Relaxed point defects in Ga7Se10 (R32)

Each is one defect in a periodic cell, named by the atoms that it adds and removes. Nearby atoms may have rearranged, and its site needn't be the most stable one. Unless it was free, the lattice is the bulk crystal's, which may come from another functional.

One interstitial Ga atom (Ga29Se40, charge +3), relaxed in r2SCAN+rVV10:
69
Lattice="-6.6488 -11.5161 0 -13.2977 0 0 0 -7.6774 -11.1287" pbc="T T T"
Se -13.361 -15.327 -11.125
Se -9.39 -14.48 -10.93
Se -3.041 -12.393 -10.903
Ga -13.101 -17.597 -10.174
Se -10.652 -17.617 -10.201
Se -12.648 -11.888 -10.152
Se -16.718 -16.511 -10.148
Ga -15.356 -14.505 -10.031
Ga -11.542 -14.083 -10.031
Ga -13.273 -7.715 -9.987
Ga -5.624 -15.487 -9.874
Ga -3.754 -8.488 -9.91
Ga -10.548 -10.6 -9.799
Ga -4.947 -11.728 -9.456
Se -7.244 -17.031 -9
Se -14.953 -9.246 -9.005
Se -11.11 -8.356 -9.031
Se -5.581 -9.455 -8.636
Se -8.979 -11.544 -8.341
Se -5.742 -13.658 -8.23
Se -7.18 -6.141 -7.81
Se -11.165 -14.756 -7.722
Se -14.952 -13.804 -7.745
Ga -10.599 -12.509 -6.951
Ga -17.117 -14.443 -6.936
Ga -5.488 -7.658 -6.923
Ga -13.313 -15.456 -6.778
Ga -11.454 -9.029 -6.682
Ga -13.108 -5.516 -6.663
Se -10.657 -5.363 -6.713
Se -12.636 -11.17 -6.614
Ga -15.302 -8.633 -6.639
Se -3.33 -6.573 -6.625
Se -16.136 -10.66 -5.765
Se -6.658 -11.532 -5.565
Se -9.397 -8.578 -5.625
Se -13.273 -7.717 -5.642
Se -1.139 -3.924 -5.537
Se -17.279 -13.852 -4.59
Ga -6.444 -13.754 -4.573
Se -10.012 -12.655 -4.579
Ga -8.722 -10.579 -4.584
Ga -4.822 -10.266 -4.551
Se -5.958 -8.092 -4.591
Ga -10.42 -4.77 -4.377
Ga -6.674 -3.833 -4.339
Ga -12.202 -11.561 -4.227
Ga -3.911 -6.741 -4.245
Se -8.289 -5.515 -3.503
Se -4.428 -4.477 -3.495
Se -13.852 -13.162 -3.398
Se -12.18 -9.666 -2.837
Se -15.617 -7.593 -2.74
Se -11.848 -5.666 -2.661
Se -8.27 -9.904 -2.254
Se -0.604 -2.198 -2.256
Se -17.743 -10.924 -2.221
Ga -10.479 -10.511 -1.473
Ga -9.609 -5.223 -1.468
Ga -17.238 -8.687 -1.44
Ga -12.228 -3.643 -1.371
Ga -6.666 -11.499 -1.296
Ga -4.959 -5.169 -1.267
Se -6.023 -7.344 -1.1
Ga -6.367 -1.559 -1.086
Se -3.928 -1.454 -1.12
Se -9.943 -2.799 -1.044
Se -14.476 -11.533 -0.062
Se -6.651 -3.845 -0.13

One interstitial Ga atom (Ga29Se40, charge -1), loosely relaxed in r2SCAN+rVV10:
69
Lattice="-6.6488 -11.5161 0 -13.2977 0 0 0 -7.6774 -11.1287" pbc="T T T"
Se -13.334 -15.398 -11.079
Se -9.428 -14.416 -11.105
Se -16.655 -16.559 -10.194
Se -10.648 -17.73 -10.125
Ga -13.103 -17.63 -10.101
Se -12.628 -11.922 -10.052
Ga -15.385 -14.452 -10.028
Ga -11.552 -14.1 -10.043
Ga -5.571 -15.561 -9.941
Ga -13.248 -7.793 -9.898
Ga -3.853 -8.657 -9.77
Ga -10.545 -10.622 -9.697
Se -7.184 -17.104 -8.963
Se -14.95 -9.309 -8.953
Se -5.724 -13.512 -8.925
Se -11.081 -8.37 -8.9
Ga -8.211 -14.275 -8.399
Se -5.516 -9.556 -8.38
Se -8.981 -11.533 -8.157
Se -14.988 -13.763 -7.771
Se -7.23 -6.108 -7.773
Se -11.215 -14.787 -7.691
Ga -5.543 -7.665 -6.984
Ga -10.662 -12.572 -6.857
Ga -13.473 -15.366 -6.825
Ga -17.503 -13.825 -6.772
Ga -11.454 -8.999 -6.565
Ga -15.34 -8.633 -6.612
Se -3.357 -6.562 -6.601
Ga -12.981 -5.458 -6.62
Se -10.633 -5.154 -6.581
Se -12.635 -11.155 -6.538
Se -16.066 -10.659 -5.634
Se -13.295 -7.687 -5.625
Se -6.619 -11.64 -5.497
Se -9.387 -8.631 -5.487
Se -1.031 -3.823 -5.527
Ga -4.828 -10.263 -4.56
Se -5.983 -8.1 -4.614
Se -10.021 -12.721 -4.5
Ga -8.66 -10.664 -4.508
Ga -6.253 -13.807 -4.381
Ga -6.72 -3.908 -4.385
Ga -12.185 -11.584 -4.166
Ga -3.952 -6.74 -4.222
Ga -10.536 -4.741 -4.194
Se -17.194 -13.874 -3.961
Se -13.857 -13.179 -3.448
Se -8.334 -5.472 -3.388
Se -4.529 -4.529 -3.425
Se -15.605 -7.732 -2.871
Se -12.135 -9.711 -2.762
Se -12.12 -5.742 -2.732
Se -17.764 -10.94 -2.218
Se -8.272 -10.036 -2.143
Se -0.595 -2.287 -2.112
Ga -17.192 -8.709 -1.454
Ga -10.488 -10.648 -1.374
Ga -12.195 -3.85 -1.336
Ga -6.619 -11.613 -1.206
Se -5.979 -7.437 -1.212
Ga -4.894 -5.24 -1.057
Ga -8.731 -4.758 -1.097
Ga -6.467 -1.622 -1.115
Se -4.003 -1.561 -1.02
Se -10.041 -2.711 -0.925
Se -2.769 -4.845 -0.097
Se -6.696 -3.837 -0.127
Se -14.482 -11.534 -0.045

One interstitial Ga atom (Ga29Se40, charge +2, atomic moments summing to 0.7 μB), relaxed in r2SCAN+rVV10:
69
Lattice="-6.6488 -11.5161 0 -13.2977 0 0 0 -7.6774 -11.1287" pbc="T T T"
Se -13.246 -15.373 -11.088
Se -12.572 -11.869 -10.154
Se -10.559 -17.698 -10.068
Ga -13.012 -17.606 -10.061
Se -16.589 -16.488 -10.136
Ga -15.299 -14.412 -10.109
Ga -11.486 -14.053 -10.073
Ga -13.215 -7.67 -9.868
Ga -5.468 -15.385 -9.779
Ga -10.522 -10.528 -9.752
Ga -3.76 -8.637 -9.693
Se -7.135 -16.966 -8.98
Se -14.845 -9.244 -8.908
Se -11.009 -8.296 -8.924
Se -5.453 -13.494 -8.385
Se -8.906 -11.509 -8.358
Se -5.446 -9.504 -8.323
Se -11.031 -14.699 -7.766
Se -14.847 -13.744 -7.779
Se -7.138 -6.037 -7.739
Ga -17.063 -14.35 -7.012
Ga -10.515 -12.466 -6.942
Ga -5.464 -7.607 -6.934
Ga -13.232 -15.34 -6.829
Ga -13.009 -5.383 -6.658
Ga -11.471 -8.931 -6.615
Ga -15.297 -8.564 -6.588
Se -3.293 -6.494 -6.566
Se -10.553 -5.289 -6.639
Se -12.557 -11.114 -6.549
Se -15.984 -10.565 -5.558
Se -13.241 -7.61 -5.616
Se -6.6 -11.444 -5.547
Se -1.093 -3.834 -5.535
Se -9.451 -8.509 -5.347
Se -17.214 -13.735 -4.622
Ga -6.369 -13.688 -4.58
Se -5.924 -7.998 -4.551
Se -9.932 -12.638 -4.547
Ga -8.598 -10.599 -4.466
Ga -4.764 -10.148 -4.525
Ga -6.518 -3.764 -4.383
Ga -10.408 -4.613 -4.311
Ga -12.099 -11.546 -4.188
Ga -3.866 -6.672 -4.188
Se -13.753 -13.112 -3.357
Se -8.251 -5.32 -3.432
Se -4.389 -4.443 -3.387
Se -12.113 -5.62 -2.953
Se -15.555 -7.65 -2.787
Ga -10.322 -7.644 -2.786
Se -12.09 -9.698 -2.631
Se -17.687 -10.871 -2.203
Se -0.459 -2.211 -2.222
Se -8.223 -9.994 -2.116
Ga -17.157 -8.642 -1.393
Ga -12.101 -3.772 -1.385
Ga -10.387 -10.695 -1.266
Ga -6.501 -11.567 -1.184
Ga -4.748 -5.154 -1.057
Ga -8.602 -4.694 -1.086
Se -5.91 -7.304 -1.035
Se -9.943 -2.664 -1.015
Ga -6.354 -1.62 -1
Se -3.9 -1.575 -0.957
Se -9.456 -6.773 -0.198
Se -14.39 -11.492 -0.038
Se -15.977 -4.726 -0.007
Se -6.588 -3.862 -0.031

One interstitial Ga atom (Ga29Se40, charge -2, atomic moments summing to 0.6 μB), loosely relaxed in r2SCAN+rVV10:
69
Lattice="-6.6488 -11.5161 0 -13.2977 0 0 0 -7.6774 -11.1287" pbc="T T T"
Se -13.32 -15.436 -11.079
Se -10.625 -17.706 -10.162
Se -12.712 -11.892 -10.154
Se -16.611 -16.551 -10.109
Ga -15.334 -14.461 -10.084
Ga -11.592 -14.062 -10.081
Ga -13.107 -17.655 -9.995
Ga -3.644 -8.622 -9.889
Ga -13.229 -7.746 -9.917
Ga -10.579 -10.615 -9.827
Ga -5.455 -15.436 -9.726
Se -7.154 -17.045 -8.961
Se -5.516 -9.686 -9.038
Se -11.076 -8.358 -8.956
Se -14.862 -9.261 -8.888
Ga -8.168 -14.202 -8.44
Se -5.369 -13.484 -8.39
Se -9.02 -11.524 -8.212
Se -11.19 -14.748 -7.727
Se -14.91 -13.823 -7.741
Se -7.212 -6.166 -7.723
Ga -17.1 -14.412 -6.882
Ga -10.696 -12.522 -6.878
Ga -13.371 -15.515 -6.776
Ga -5.706 -8.237 -6.809
Ga -11.48 -9.024 -6.61
Ga -15.406 -8.537 -6.568
Ga -13.107 -5.502 -6.605
Se -10.664 -5.349 -6.581
Se -12.684 -11.16 -6.53
Se -3.439 -6.56 -6.549
Se -7.797 -15.319 -5.601
Se -6.648 -11.446 -5.566
Se -16.216 -10.551 -5.643
Se -9.382 -8.613 -5.604
Se -13.297 -7.709 -5.593
Ga -6.414 -13.668 -4.558
Se -10.027 -12.691 -4.55
Se -17.262 -13.841 -4.501
Ga -8.719 -10.609 -4.52
Ga -4.934 -10.039 -4.473
Ga -6.677 -3.808 -4.35
Ga -4.006 -6.745 -4.199
Ga -10.557 -4.77 -4.204
Ga -12.272 -11.666 -4.108
Se -6.064 -7.963 -4.023
Se -8.353 -5.459 -3.489
Se -4.495 -4.497 -3.406
Se -13.815 -13.244 -3.255
Se -12.083 -9.67 -2.875
Se -15.657 -7.694 -2.772
Se -12.227 -5.674 -2.819
Se -17.752 -10.955 -2.184
Se -8.295 -9.981 -2.167
Se -0.569 -2.196 -2.224
Ga -10.525 -10.617 -1.407
Ga -17.247 -8.718 -1.378
Ga -12.238 -3.791 -1.404
Ga -6.63 -11.539 -1.224
Ga -8.792 -4.798 -1.203
Ga -4.835 -5.233 -1.092
Se -10.048 -2.71 -1.127
Se -3.893 -1.528 -1.142
Se -5.987 -7.414 -0.925
Ga -6.239 -1.708 -0.299
Se -14.403 -11.42 -0.232
Se -9.525 -6.752 -0.068
Se -6.777 -4.088 -0.106
Se -16.057 -4.804 -0.016

One interstitial Se atom (Ga28Se41, charge +2), loosely relaxed in r2SCAN+rVV10:
69
Lattice="-6.6488 -11.5161 0 -13.2977 0 0 0 -7.6774 -11.1287" pbc="T T T"
Se -13.369 -15.363 -11.098
Se -2.774 -12.406 -11.05
Se -10.619 -17.65 -10.152
Ga -13.064 -17.594 -10.073
Se -16.644 -16.537 -10.098
Ga -15.411 -14.436 -10.053
Se -12.677 -11.78 -10.069
Ga -11.749 -14.01 -9.996
Ga -13.366 -7.664 -9.944
Ga -10.617 -10.48 -9.768
Ga -5.49 -15.422 -9.707
Ga -3.841 -8.583 -9.748
Se -8.283 -13.722 -9.192
Se -11.166 -8.286 -8.958
Se -7.166 -16.991 -8.906
Se -14.95 -9.223 -8.921
Se -5.49 -9.505 -8.358
Se -5.374 -13.543 -8.278
Se -8.954 -11.468 -8.182
Se -11.152 -14.767 -7.765
Se -14.925 -13.816 -7.714
Se -7.176 -6.077 -7.74
Ga -5.5 -7.642 -6.932
Ga -13.326 -15.402 -6.764
Ga -17.07 -14.494 -6.84
Ga -10.679 -12.591 -6.836
Ga -11.581 -9.043 -6.653
Se -12.682 -11.228 -6.574
Ga -15.353 -8.609 -6.567
Ga -13.035 -5.483 -6.565
Se -3.333 -6.53 -6.532
Se -10.589 -5.424 -6.499
Se -9.227 -9.148 -6.201
Se -16.046 -10.625 -5.566
Se -13.272 -7.714 -5.554
Se -6.595 -11.603 -5.494
Se -1.121 -3.933 -5.459
Se -5.988 -8.067 -4.564
Se -17.236 -13.891 -4.47
Ga -6.382 -13.814 -4.49
Se -10.037 -12.776 -4.508
Ga -8.661 -10.754 -4.516
Ga -4.812 -10.208 -4.511
Ga -6.595 -3.836 -4.327
Ga -12.198 -11.577 -4.177
Ga -3.942 -6.728 -4.159
Ga -10.477 -4.8 -4.133
Se -13.843 -13.159 -3.377
Se -8.246 -5.425 -3.369
Se -4.448 -4.495 -3.352
Se -12.054 -9.637 -2.876
Se -15.63 -7.683 -2.748
Se -12.004 -5.748 -2.604
Se -8.313 -9.917 -2.258
Se -17.78 -10.881 -2.172
Se -0.558 -2.22 -2.178
Ga -10.493 -10.591 -1.397
Ga -17.239 -8.661 -1.355
Ga -6.67 -11.494 -1.261
Ga -12.195 -3.764 -1.348
Ga -8.612 -4.537 -1.167
Ga -6.384 -1.555 -1.054
Ga -4.817 -5.155 -1.016
Se -10.028 -2.58 -0.984
Se -3.942 -1.497 -1.008
Se -5.98 -7.304 -0.943
Se -14.438 -11.457 -0.07
Se -9.581 -6.509 -0.021
Se -6.629 -3.771 -0.039

One interstitial Se atom (Ga28Se41, charge +4), loosely relaxed in r2SCAN+rVV10:
69
Lattice="-6.6488 -11.5161 0 -13.2977 0 0 0 -7.6774 -11.1287" pbc="T T T"
Se -13.441 -15.341 -11.127
Se -6.769 -11.386 -11.121
Se -10.619 -17.594 -10.169
Se -12.77 -11.76 -10.152
Ga -13.055 -17.593 -10.072
Se -16.687 -16.693 -10.059
Se -3.583 -12.688 -10.115
Ga -11.818 -13.976 -10.021
Ga -13.405 -7.823 -10.015
Ga -15.397 -14.649 -9.883
Ga -5.565 -15.645 -9.781
Ga -10.687 -10.487 -9.802
Ga -3.861 -8.519 -9.722
Se -8.422 -13.752 -9.308
Se -7.223 -17.143 -8.951
Se -11.217 -8.306 -8.977
Se -15.009 -9.246 -8.871
Se -5.287 -13.676 -8.316
Se -5.475 -9.447 -8.299
Se -9 -11.47 -8.241
Se -11.132 -14.739 -7.817
Se -7.136 -6.06 -7.72
Se -14.788 -13.857 -7.647
Ga -10.713 -12.562 -6.864
Ga -5.452 -7.58 -6.879
Ga -16.877 -14.583 -6.788
Ga -13.178 -15.463 -6.68
Ga -11.592 -9.042 -6.655
Ga -12.884 -5.578 -6.705
Se -12.714 -11.205 -6.568
Ga -15.351 -8.532 -6.532
Se -10.445 -5.49 -6.524
Se -7.145 -14.865 -6.379
Se -3.294 -6.428 -6.426
Se -9.22 -9.195 -6.292
Se -6.532 -11.464 -5.548
Se -15.984 -10.525 -5.461
Se -13.246 -7.649 -5.512
Se -10.017 -12.79 -4.558
Ga -8.661 -10.758 -4.56
Se -17.084 -13.875 -4.48
Ga -6.194 -13.626 -4.549
Ga -4.784 -10.11 -4.488
Se -5.977 -7.984 -4.515
Ga -12.173 -11.57 -4.18
Ga -10.409 -4.815 -4.153
Ga -6.468 -3.82 -4.234
Ga -3.927 -6.702 -4.063
Se -13.807 -13.151 -3.368
Se -8.184 -5.407 -3.352
Se -4.363 -4.493 -3.104
Se -12.05 -9.636 -2.876
Se -11.995 -5.749 -2.679
Se -15.63 -7.613 -2.599
Se -0.59 -2.294 -2.375
Se -8.323 -9.947 -2.297
Se -17.805 -10.91 -2.187
Ga -10.493 -10.597 -1.402
Ga -12.21 -3.765 -1.42
Ga -6.723 -11.57 -1.341
Ga -17.25 -8.715 -1.33
Ga -8.692 -4.462 -1.212
Se -6.085 -7.433 -0.952
Se -10.102 -2.52 -1.019
Ga -6.383 -1.512 -1.045
Se -3.945 -1.506 -0.96
Ga -5.096 -5.224 -0.909
Se -9.684 -6.461 -0.135
Se -14.452 -11.444 -0.045

One interstitial Se atom (Ga28Se41, charge -2), loosely relaxed in r2SCAN+rVV10:
69
Lattice="-6.6488 -11.5161 0 -13.2977 0 0 0 -7.6774 -11.1287" pbc="T T T"
Se -13.396 -15.423 -11.063
Ga -11.425 -14.227 -10.258
Se -12.564 -11.998 -10.177
Se -10.669 -17.705 -10.108
Ga -13.142 -17.632 -10.119
Se -16.645 -16.543 -10.04
Ga -15.436 -14.494 -10.027
Ga -10.669 -10.487 -9.851
Ga -13.353 -7.608 -9.943
Ga -3.838 -8.618 -9.763
Ga -6.383 -14.864 -9.681
Se -8.318 -13.488 -9.395
Se -11.16 -8.248 -9.089
Se -14.927 -9.231 -8.957
Se -7.272 -17.006 -8.892
Se -5.11 -13.366 -8.344
Se -5.466 -9.547 -8.35
Se -11.014 -14.734 -7.854
Se -9.295 -10.857 -7.943
Se -14.798 -13.837 -7.725
Se -7.137 -6.109 -7.744
Ga -16.983 -14.508 -6.935
Ga -10.663 -12.522 -6.933
Ga -5.467 -7.671 -6.936
Ga -13.178 -15.423 -6.817
Ga -11.145 -9.194 -6.804
Se -12.675 -11.143 -6.55
Ga -15.255 -8.591 -6.591
Ga -13.014 -5.48 -6.606
Se -10.553 -5.391 -6.586
Se -3.309 -6.551 -6.529
Se -7.712 -15.204 -5.814
Se -13.167 -7.738 -5.721
Se -16.028 -10.591 -5.579
Se -6.606 -11.496 -5.49
Se -9.491 -8.475 -5.257
Se -17.19 -13.864 -4.563
Ga -6.33 -13.775 -4.55
Se -9.978 -12.636 -4.568
Se -5.955 -8.045 -4.555
Ga -8.638 -10.554 -4.5
Ga -4.783 -10.19 -4.48
Ga -6.598 -3.924 -4.363
Ga -12.166 -11.539 -4.193
Ga -3.897 -6.749 -4.152
Ga -10.401 -4.811 -4.181
Se -13.773 -13.184 -3.461
Se -4.385 -4.496 -3.419
Se -8.228 -5.398 -3.317
Se -12.362 -5.515 -3.073
Se -12.16 -9.699 -2.751
Se -15.624 -7.759 -2.749
Se -8.248 -9.939 -2.162
Se -0.433 -2.216 -2.201
Se -17.745 -10.866 -2.141
Ga -10.465 -10.546 -1.365
Ga -12.094 -3.865 -1.428
Ga -6.625 -11.523 -1.239
Ga -17.193 -8.654 -1.205
Ga -4.712 -5.122 -1.055
Ga -6.345 -1.597 -1.138
Se -5.926 -7.256 -1.003
Se -10.031 -7.056 -0.957
Se -9.853 -2.935 -0.978
Se -3.886 -1.471 -1.033
Ga -8.626 -5.136 -0.596
Se -15.892 -4.801 -0.072
Se -6.489 -3.768 -0.146
Se -7.797 -0.077 -0.061

One interstitial Se atom (Ga28Se41, charge -4), loosely relaxed in r2SCAN+rVV10:
69
Lattice="-6.6488 -11.5161 0 -13.2977 0 0 0 -7.6774 -11.1287" pbc="T T T"
Se -13.245 -15.358 -11.004
Ga -15.549 -14.191 -10.176
Se -10.657 -17.781 -10.088
Ga -13.124 -17.562 -10.103
Se -16.488 -16.407 -10.141
Ga -11.439 -14.084 -10.101
Se -12.497 -11.901 -10.062
Ga -10.471 -10.575 -9.875
Ga -13.299 -7.714 -9.866
Ga -6.736 -14.303 -9.79
Se -4.216 -12.694 -9.804
Ga -3.866 -8.707 -9.748
Se -7.138 -17.033 -9.006
Se -14.956 -9.359 -8.961
Se -11.077 -8.366 -8.966
Se -5.543 -9.55 -8.351
Se -8.894 -11.493 -8.338
Se -14.837 -13.777 -7.753
Se -10.999 -14.731 -7.74
Se -7.154 -6.049 -7.739
Se -5.65 -13.665 -7.337
Ga -10.505 -12.478 -6.956
Ga -5.518 -7.667 -6.948
Ga -13.209 -15.358 -6.816
Ga -16.886 -14.492 -6.724
Ga -13.058 -5.424 -6.734
Se -12.564 -11.173 -6.585
Ga -11.449 -8.995 -6.64
Ga -15.331 -8.647 -6.63
Se -3.338 -6.576 -6.581
Se -10.58 -5.427 -6.532
Se -13.281 -7.724 -5.685
Se -16.132 -10.644 -5.64
Se -9.437 -8.563 -5.467
Se -6.68 -11.361 -5.374
Se -1.079 -4.184 -5.194
Ga -6.256 -13.813 -4.896
Se -9.943 -12.645 -4.563
Se -5.969 -7.982 -4.576
Ga -8.691 -10.525 -4.378
Ga -4.801 -10.137 -4.418
Ga -6.577 -3.871 -4.367
Se -17.118 -13.944 -4.318
Ga -12.123 -11.591 -4.204
Ga -3.906 -6.688 -4.154
Ga -10.486 -4.842 -4.157
Se -13.795 -13.16 -3.461
Se -8.235 -5.438 -3.431
Se -4.411 -4.437 -3.366
Se -15.626 -7.895 -2.926
Se -12.127 -9.74 -2.762
Se -11.937 -5.946 -2.725
Se -0.457 -2.149 -2.43
Se -17.763 -10.839 -2.112
Se -8.307 -9.996 -2.024
Ga -13.032 -4.274 -1.447
Ga -10.517 -10.681 -1.323
Ga -17.195 -8.585 -1.255
Se -5.911 -7.309 -1.33
Ga -6.599 -11.648 -1.19
Ga -8.857 -4.694 -1.169
Se -10.049 -2.644 -1.067
Ga -6.521 -1.619 -1.063
Ga -4.831 -5.174 -0.979
Se -4.034 -1.598 -1.003
Se -15.255 -4.876 -0.835
Se -6.815 -3.843 -0.193
Se -9.402 -6.756 -0.11
Se -14.495 -11.486 -0.035

One interstitial Se atom (Ga28Se41, charge +1, atomic moments summing to 0.7 μB), loosely relaxed in r2SCAN+rVV10:
69
Lattice="-6.6488 -11.5161 0 -13.2977 0 0 0 -7.6774 -11.1287" pbc="T T T"
Se -13.371 -15.363 -11.079
Se -2.788 -12.419 -11.068
Se -10.633 -17.665 -10.13
Ga -13.079 -17.602 -10.073
Se -16.688 -16.516 -10.101
Ga -15.425 -14.443 -10.051
Se -12.69 -11.795 -10.099
Ga -11.709 -14.007 -10.007
Ga -13.293 -7.755 -9.911
Ga -5.605 -15.394 -9.754
Ga -10.618 -10.499 -9.761
Ga -3.839 -8.595 -9.733
Se -8.171 -14.074 -9.333
Se -7.155 -17.089 -8.924
Se -14.954 -9.263 -8.911
Se -11.116 -8.303 -8.92
Se -5.503 -9.503 -8.351
Se -5.387 -13.543 -8.29
Se -8.988 -11.419 -8.3
Se -11.13 -14.722 -7.76
Se -14.925 -13.801 -7.718
Se -7.182 -6.059 -7.737
Ga -17.079 -14.483 -6.859
Ga -10.601 -12.504 -6.911
Ga -5.517 -7.637 -6.929
Ga -13.303 -15.377 -6.78
Se -12.628 -11.172 -6.562
Ga -11.476 -9.008 -6.578
Ga -15.341 -8.61 -6.569
Ga -13.046 -5.493 -6.58
Se -3.34 -6.535 -6.545
Se -10.598 -5.405 -6.526
Se -9.318 -8.674 -5.663
Se -16.054 -10.617 -5.559
Se -13.279 -7.71 -5.565
Se -6.64 -11.552 -5.508
Se -1.124 -3.908 -5.505
Se -9.997 -12.699 -4.553
Se -5.976 -8.053 -4.552
Se -17.255 -13.885 -4.488
Ga -6.403 -13.775 -4.522
Ga -8.681 -10.63 -4.499
Ga -4.83 -10.216 -4.516
Ga -6.596 -3.833 -4.339
Ga -12.174 -11.577 -4.176
Ga -3.927 -6.717 -4.167
Ga -10.48 -4.802 -4.157
Se -13.827 -13.16 -3.38
Se -8.251 -5.415 -3.382
Se -4.44 -4.481 -3.366
Se -12.093 -9.678 -2.806
Se -15.618 -7.689 -2.762
Se -12.012 -5.759 -2.639
Se -17.776 -10.892 -2.18
Se -8.283 -9.97 -2.168
Se -0.563 -2.24 -2.201
Ga -10.485 -10.613 -1.373
Ga -17.224 -8.669 -1.363
Ga -12.203 -3.786 -1.369
Ga -6.643 -11.558 -1.223
Ga -8.649 -4.575 -1.153
Se -5.971 -7.324 -1.021
Ga -4.833 -5.163 -1.036
Se -10.047 -2.601 -1.001
Ga -6.4 -1.581 -1.04
Se -3.955 -1.523 -0.989
Se -9.587 -6.609 -0.101
Se -14.454 -11.484 -0.049
Se -6.654 -3.81 -0.037

One interstitial Se atom (Ga28Se41, charge +3, atomic moments summing to 0.6 μB), loosely relaxed in r2SCAN+rVV10:
69
Lattice="-6.6488 -11.5161 0 -13.2977 0 0 0 -7.6774 -11.1287" pbc="T T T"
Se -13.38 -15.374 -11.122
Se -3.11 -12.488 -10.628
Se -10.614 -17.636 -10.153
Ga -13.056 -17.616 -10.072
Se -16.658 -16.61 -10.091
Se -12.711 -11.796 -10.112
Ga -15.374 -14.558 -9.987
Ga -11.774 -14.014 -9.995
Ga -13.371 -7.709 -9.966
Ga -10.658 -10.481 -9.79
Ga -5.492 -15.476 -9.738
Ga -3.846 -8.561 -9.731
Se -8.359 -13.757 -9.184
Se -11.179 -8.297 -8.965
Se -7.156 -17.025 -8.925
Se -14.962 -9.218 -8.898
Se -5.237 -13.499 -8.387
Se -5.477 -9.497 -8.333
Se -8.985 -11.471 -8.226
Se -11.153 -14.753 -7.765
Se -14.865 -13.845 -7.686
Se -7.165 -6.082 -7.736
Ga -5.484 -7.628 -6.914
Ga -17.008 -14.505 -6.845
Ga -10.702 -12.57 -6.84
Ga -13.276 -15.442 -6.732
Se -12.696 -11.209 -6.562
Ga -11.567 -9.043 -6.647
Ga -15.352 -8.577 -6.551
Ga -12.983 -5.507 -6.604
Se -3.326 -6.493 -6.497
Se -10.54 -5.424 -6.528
Se -9.215 -9.127 -6.198
Se -7.654 -15.213 -5.822
Se -6.571 -11.552 -5.521
Se -16.013 -10.577 -5.506
Se -13.255 -7.687 -5.546
Se -17.2 -13.881 -4.497
Ga -6.336 -13.748 -4.513
Se -10.033 -12.77 -4.524
Ga -8.657 -10.748 -4.532
Ga -4.806 -10.174 -4.509
Se -5.985 -8.033 -4.544
Ga -6.553 -3.838 -4.296
Ga -12.192 -11.568 -4.167
Ga -10.455 -4.799 -4.157
Ga -3.94 -6.721 -4.131
Se -13.823 -13.165 -3.371
Se -8.234 -5.428 -3.367
Se -4.402 -4.487 -3.279
Se -12.064 -9.635 -2.858
Se -15.633 -7.618 -2.668
Se -12.034 -5.741 -2.68
Se -8.315 -9.932 -2.264
Se -17.789 -10.898 -2.183
Se -0.564 -2.253 -2.234
Ga -10.493 -10.596 -1.397
Ga -17.244 -8.691 -1.351
Ga -12.193 -3.779 -1.386
Ga -6.689 -11.52 -1.281
Ga -8.634 -4.526 -1.183
Se -6.022 -7.361 -0.952
Ga -4.926 -5.194 -1.013
Se -10.048 -2.58 -1.002
Ga -6.384 -1.549 -1.045
Se -3.944 -1.504 -0.982
Se -14.447 -11.474 -0.048
Se -9.589 -6.5 -0.018
Se -6.672 -3.769 -0.022

One interstitial Se atom (Ga28Se41, charge -1, atomic moments summing to 0.7 μB), loosely relaxed in r2SCAN+rVV10:
69
Lattice="-6.6488 -11.5161 0 -13.2977 0 0 0 -7.6774 -11.1287" pbc="T T T"
Se -15.974 -12.428 -11.111
Se -13.514 -15.434 -11.047
Ga -11.63 -14.165 -10.199
Se -10.649 -17.661 -10.112
Ga -13.113 -17.63 -10.084
Se -12.601 -11.908 -10.13
Se -16.87 -16.431 -10.049
Ga -15.495 -14.459 -10.002
Se -8.293 -14.023 -9.901
Ga -13.254 -7.693 -9.898
Ga -5.991 -15.137 -9.817
Ga -3.81 -8.582 -9.763
Ga -10.549 -10.582 -9.742
Se -11.075 -8.336 -8.977
Se -7.199 -17.078 -8.888
Se -14.913 -9.254 -8.949
Se -5.446 -9.512 -8.359
Se -5.367 -13.433 -8.276
Se -8.961 -11.233 -8.137
Se -11.068 -14.712 -7.854
Se -14.874 -13.797 -7.709
Se -7.154 -6.077 -7.728
Ga -10.537 -12.496 -6.955
Ga -17.069 -14.427 -6.905
Ga -5.47 -7.644 -6.94
Ga -13.229 -15.384 -6.798
Se -12.581 -11.146 -6.576
Ga -11.396 -8.997 -6.631
Ga -15.287 -8.597 -6.609
Se -3.3 -6.532 -6.557
Ga -13.011 -5.447 -6.6
Se -10.562 -5.348 -6.554
Se -7.761 -15.298 -5.655
Se -16.011 -10.594 -5.575
Se -13.238 -7.691 -5.62
Se -6.599 -11.5 -5.479
Se -9.41 -8.525 -5.433
Se -9.953 -12.651 -4.564
Se -5.92 -8.037 -4.561
Se -17.219 -13.839 -4.519
Ga -6.367 -13.762 -4.523
Ga -8.647 -10.564 -4.502
Ga -4.77 -10.197 -4.486
Ga -6.582 -3.878 -4.337
Ga -12.138 -11.559 -4.198
Ga -3.868 -6.71 -4.17
Ga -10.423 -4.77 -4.158
Se -13.777 -13.161 -3.427
Se -4.372 -4.458 -3.419
Se -8.229 -5.413 -3.318
Se -12.309 -5.534 -2.96
Se -12.114 -9.688 -2.787
Se -15.561 -7.708 -2.782
Se -17.707 -10.872 -2.153
Se -8.224 -9.92 -2.157
Se -0.463 -2.183 -2.177
Ga -10.442 -10.528 -1.367
Ga -12.12 -3.794 -1.378
Ga -17.168 -8.63 -1.321
Ga -6.589 -11.501 -1.21
Se -5.883 -7.258 -1.163
Ga -4.742 -5.095 -1.062
Ga -6.341 -1.574 -1.097
Se -3.888 -1.451 -1.028
Se -10.219 -6.997 -0.902
Se -9.879 -2.883 -0.949
Ga -8.601 -5.049 -0.807
Se -6.516 -3.75 -0.114
Se -7.792 -0.038 -0.042
